Relaxed structures: SrPO3F

In SrPO3F, one F atom in 4 was replaced by H or S. All runs used one cell of 24 atoms, in which the atoms and the lattice relaxed.

H substituting for F in SrPO3F (P21/c), 1 in 4, relaxed in r2SCAN:
24
Lattice="-6.7068 -0.0245 0.0271 -1.3194 0.0051 -6.8395 -0.0259 -7.0916 0.0104" pbc="T T T"
O -5.939 -2.962 -6.455
O -7.851 -1.325 -6.035
H -5.589 -5.607 -5.914
P -7.104 -2.565 -5.583
O -1.327 -3.641 -5.174
Sr -3.689 -2.583 -5.25
O -4.061 -0.115 -5.08
Sr -1.753 -6.124 -4.962
P -4.993 -6.04 -4.712
O -4.148 -4.868 -4.186
F -6.326 -2.138 -4.233
O -6.161 -6.375 -3.798
O -1.943 -0.694 -3.053
F -1.701 -5.011 -2.561
O -3.913 -2.229 -2.593
P -3.1 -1.025 -2.148
Sr -6.362 -0.968 -1.866
O -4.014 -6.991 -1.675
Sr -4.388 -4.52 -1.616
O -6.776 -3.443 -1.605
P -0.941 -4.569 -1.21
O -6.813 -5.792 -0.752
F -2.318 -1.484 -0.817
O -2.121 -4.287 -0.317

H substituting for F in SrPO3F (P21/c), 1 in 4, relaxed in PBEsol:
24
Lattice="-6.7012 -0.0229 -0.0001 -1.3461 0.0071 -6.85 -0.0242 -7.0675 0.0122" pbc="T T T"
O -5.95 -2.993 -6.468
O -7.859 -1.31 -6.095
H -5.55 -5.594 -5.961
P -7.138 -2.57 -5.627
Sr -3.732 -2.595 -5.269
O -1.399 -3.638 -5.205
O -4.033 -0.136 -5.078
Sr -1.754 -6.118 -4.968
P -4.983 -6.033 -4.73
F -6.377 -2.152 -4.252
O -4.144 -4.853 -4.183
O -6.179 -6.373 -3.843
O -1.942 -0.664 -3.049
F -1.669 -4.966 -2.58
O -3.936 -2.213 -2.629
P -3.124 -1.003 -2.167
Sr -6.378 -0.943 -1.899
O -4.054 -6.944 -1.699
Sr -4.379 -4.484 -1.635
O -6.742 -3.404 -1.602
P -0.932 -4.538 -1.202
O -6.803 -5.771 -0.765
F -2.36 -1.468 -0.818
O -2.141 -4.259 -0.333

H substituting for F in SrPO3F (P21/c), 1 in 4, relaxed in r2SCAN+D4:
24
Lattice="-6.6759 -0.0276 0.0463 -1.2936 0 -6.7956 -0.0291 -7.0701 0.0059" pbc="T T T"
O -5.888 -2.945 -6.413
O -7.8 -1.321 -5.972
H -5.586 -5.585 -5.873
P -7.045 -2.559 -5.529
Sr -3.645 -2.574 -5.202
O -1.291 -3.636 -5.134
O -4.046 -0.116 -5.055
Sr -1.747 -6.104 -4.94
P -4.976 -6.02 -4.679
O -4.124 -4.851 -4.158
F -6.259 -2.134 -4.185
O -6.133 -6.352 -3.752
O -1.922 -0.705 -3.043
O -3.884 -2.235 -2.563
F -1.712 -5.004 -2.547
P -3.069 -1.032 -2.125
Sr -6.318 -0.975 -1.83
O -3.981 -6.978 -1.65
Sr -4.374 -4.519 -1.597
O -6.753 -3.436 -1.588
P -0.941 -4.561 -1.204
F -2.273 -1.488 -0.803
O -6.774 -5.782 -0.735
O -2.113 -4.287 -0.299

H substituting for F in SrPO3F (P21/c), 1 in 4, relaxed in HSE06:
24
Lattice="-6.7826 -0.019 -0.0409 -1.4041 0.0142 -6.9378 -0.0202 -7.0968 0.0187" pbc="T T T"
O -6.089 -3.03 -6.534
O -7.966 -1.328 -6.212
H -5.565 -5.645 -6.042
P -7.276 -2.584 -5.724
Sr -3.831 -2.617 -5.362
O -1.47 -3.637 -5.28
O -4.082 -0.13 -5.137
Sr -1.771 -6.154 -5.016
P -5.036 -6.07 -4.809
F -6.549 -2.169 -4.351
O -4.23 -4.889 -4.249
O -6.245 -6.42 -3.963
O -2.003 -0.637 -3.046
O -3.984 -2.19 -2.679
F -1.635 -4.964 -2.614
P -3.194 -0.986 -2.199
Sr -6.485 -0.927 -1.969
O -4.127 -6.966 -1.752
Sr -4.423 -4.476 -1.673
O -6.817 -3.42 -1.651
P -0.938 -4.542 -1.234
O -6.923 -5.77 -0.819
F -2.476 -1.45 -0.846
O -2.15 -4.239 -0.398

S substituting for F in SrPO3F (P21/c), 1 in 4, spin-polarized, relaxed in r2SCAN:
24
Lattice="-6.7892 0.0195 -0.0264 -1.3894 0.1475 -7.146 0.0191 -7.112 0.1463" pbc="T T T"
O -6.08 -2.676 -6.733
S -5.901 -5.839 -6.436
O -1.38 -1.3 -6.222
P -7.274 -2.443 -5.84
Sr -3.762 -2.536 -5.508
O -1.31 -3.659 -5.405
O -4.066 -0.104 -5.034
Sr -1.704 -6.117 -4.92
P -4.959 -6.028 -4.612
F -6.535 -1.981 -4.474
O -4.106 -4.79 -4.305
O -6.095 -6.221 -3.629
O -1.877 -0.639 -3.117
O -3.919 -2.114 -2.729
F -1.7 -4.871 -2.631
P -3.104 -0.911 -2.288
Sr -6.439 -0.883 -1.904
O -3.987 -6.853 -1.83
Sr -4.339 -4.328 -1.725
O -6.729 -3.437 -1.666
P -0.946 -4.51 -1.233
F -2.456 -1.293 -0.869
O -0.337 -5.804 -0.75
O -2.123 -4.022 -0.429

S substituting for F in SrPO3F (P21/c), 1 in 4, spin-polarized, relaxed in PBEsol:
24
Lattice="-6.7715 0.0176 -0.035 -1.3949 0.146 -7.1084 0.0173 -7.0954 0.1447" pbc="T T T"
O -6.05 -2.687 -6.698
S -5.902 -5.821 -6.425
O -1.384 -1.292 -6.207
P -7.268 -2.45 -5.826
Sr -3.761 -2.545 -5.477
O -1.347 -3.665 -5.401
O -4.033 -0.117 -5.024
Sr -1.695 -6.112 -4.914
P -4.948 -6.023 -4.614
F -6.549 -2.002 -4.436
O -4.094 -4.78 -4.28
O -6.093 -6.235 -3.627
O -1.879 -0.603 -3.097
O -3.928 -2.105 -2.731
F -1.674 -4.844 -2.635
P -3.113 -0.897 -2.272
Sr -6.435 -0.87 -1.903
O -4.017 -6.828 -1.794
Sr -4.316 -4.307 -1.713
O -6.685 -3.418 -1.644
P -0.932 -4.495 -1.218
F -2.459 -1.294 -0.854
O -0.328 -5.8 -0.733
O -2.129 -4.01 -0.427

S substituting for F in SrPO3F (P21/c), 1 in 4, spin-polarized, relaxed in r2SCAN+D4:
24
Lattice="-6.766 0.0193 -0.0087 -1.3662 0.1415 -7.083 0.0185 -7.0929 0.1395" pbc="T T T"
O -6.037 -2.652 -6.677
S -5.884 -5.842 -6.387
O -1.367 -1.3 -6.169
P -7.227 -2.434 -5.776
Sr -3.728 -2.524 -5.45
O -1.274 -3.657 -5.358
O -4.042 -0.104 -4.979
Sr -1.695 -6.102 -4.891
P -4.936 -6.009 -4.57
F -6.483 -1.971 -4.414
O -4.082 -4.77 -4.275
O -6.066 -6.191 -3.578
O -1.85 -0.655 -3.094
O -3.901 -2.11 -2.693
F -1.704 -4.867 -2.617
P -3.074 -0.913 -2.259
Sr -6.397 -0.89 -1.861
O -3.948 -6.83 -1.808
Sr -4.332 -4.32 -1.71
O -6.714 -3.437 -1.636
P -0.953 -4.508 -1.22
F -2.424 -1.294 -0.842
O -0.349 -5.803 -0.736
O -2.129 -4.021 -0.417
